Relaxed structures: Fm-3m TiN(100) on P63/mmc V2AlC(0001)

5 cells of TiN(100) on 6 of V2AlC(0001), with [011] along [11-20]; the film is strained by +0.0% and −3.8% in the plane and +0.8% along its normal. The learned potential PET-MAD placed the film on the substrate, for up to three pairs of terminations. DFT then relaxed up to 6 Å on each side of the interface, with the rest of the substrate held and the rest of the film rigid, and the same atoms of each slab alone.

The strained slab of Fm-3m TiN(100) alone (30 N and 30 Ti atoms), relaxed in r2SCAN+rVV10:
60
Lattice="2.8797 0 0 0 14.9635 0 0 0 24" pbc="T T F"
N 0 1.822 6.626
N 0 4.815 6.626
N 0 7.808 6.626
N 0 10.8 6.626
N 0 13.793 6.626
Ti 1.44 0.326 6.817
Ti 1.44 3.319 6.818
Ti 1.44 6.311 6.817
Ti 1.44 9.304 6.817
Ti 1.44 12.297 6.818
N 1.44 0.326 8.801
N 1.44 3.319 8.801
N 1.44 6.311 8.801
N 1.44 9.304 8.801
N 1.44 12.297 8.801
Ti 0 1.822 8.851
Ti 0 4.815 8.851
Ti 0 7.808 8.851
Ti 0 10.8 8.851
Ti 0 13.793 8.851
Ti 1.44 0.326 10.894
Ti 1.44 3.319 10.895
Ti 1.44 6.312 10.894
Ti 1.44 9.304 10.894
Ti 1.44 12.297 10.895
N 0 1.822 10.969
N 0 4.815 10.969
N 0 7.808 10.969
N 0 10.801 10.969
N 0 13.793 10.969
N 1.44 0.326 13.05
Ti 2.879 1.823 13.083
N 1.44 3.318 13.05
Ti 2.879 4.816 13.083
N 1.44 6.311 13.05
Ti 2.879 7.809 13.083
N 1.44 9.304 13.05
Ti 2.879 10.802 13.083
N 1.44 12.296 13.05
Ti 2.879 13.794 13.083
Ti 1.437 0.325 15.171
N 2.879 1.821 15.194
Ti 1.437 3.317 15.171
N 2.879 4.814 15.194
Ti 1.437 6.31 15.171
N 2.879 7.807 15.194
Ti 1.437 9.303 15.171
N 2.879 10.799 15.194
Ti 1.437 12.296 15.171
N 2.879 13.792 15.194
Ti 2.879 1.821 17.193
Ti 2.879 4.813 17.193
Ti 2.879 7.806 17.193
Ti 2.879 10.799 17.193
Ti 2.879 13.791 17.193
N 1.44 0.326 17.396
N 1.44 3.319 17.396
N 1.44 6.311 17.396
N 1.44 9.304 17.396
N 1.44 12.297 17.396
